Relaxed structures: LaPtGa2

In LaPtGa2, every Pt atom was replaced by Pd or Ir. Each began in the structure of LaPtGa2, and the atoms and the lattice relaxed within its symmetry.

LaPtGa2 (Cmcm), relaxed in PBEsol (VASP):
{"group": "Cmcm", "cell": {"a": 4.327, "b": 17.92, "c": 4.28}, "sites": [["Ga", "4c", 0, 0.2493, 0.75], ["Ga", "4c", 0, 0.4644, 0.25], ["La", "4c", 0, 0.11, 0.25], ["Pt", "4c", 0, 0.3262, 0.25]]}

LaPtGa2 (Cmcm), relaxed in BEEF-vdW (VASP):
{"group": "Cmcm", "cell": {"a": 4.397, "b": 18.318, "c": 4.36}, "sites": [["Ga", "4c", 0, 0.2495, 0.75], ["Ga", "4c", 0, 0.4645, 0.25], ["La", "4c", 0, 0.1096, 0.25], ["Pt", "4c", 0, 0.3266, 0.25]]}

LaPdGa2 (Cmcm), relaxed in PBEsol (VASP):
{"group": "Cmcm", "cell": {"a": 4.334, "b": 17.888, "c": 4.277}, "sites": [["Ga", "4c", 0, 0.249, 0.75], ["Ga", "4c", 0, 0.4639, 0.25], ["La", "4c", 0, 0.1089, 0.25], ["Pd", "4c", 0, 0.3252, 0.25]]}

LaPdGa2 (Cmcm), relaxed in BEEF-vdW (VASP):
{"group": "Cmcm", "cell": {"a": 4.402, "b": 18.374, "c": 4.36}, "sites": [["Ga", "4c", 0, 0.2493, 0.75], ["Ga", "4c", 0, 0.4643, 0.25], ["La", "4c", 0, 0.1087, 0.25], ["Pd", "4c", 0, 0.3262, 0.25]]}

LaIrGa2 (Cmcm), relaxed in PBEsol (VASP):
{"group": "Cmcm", "cell": {"a": 4.222, "b": 18.182, "c": 4.243}, "sites": [["Ga", "4c", 0, 0.2499, 0.25], ["Ga", "4c", 0, 0.4637, 0.75], ["Ir", "4c", 0, 0.3271, 0.75], ["La", "4c", 0, 0.1108, 0.75]]}

LaIrGa2 (Cmcm), relaxed in BEEF-vdW (VASP):
{"group": "Cmcm", "cell": {"a": 4.273, "b": 18.526, "c": 4.335}, "sites": [["Ga", "4c", 0, 0.2502, 0.25], ["Ga", "4c", 0, 0.4635, 0.75], ["Ir", "4c", 0, 0.327, 0.75], ["La", "4c", 0, 0.1107, 0.75]]}
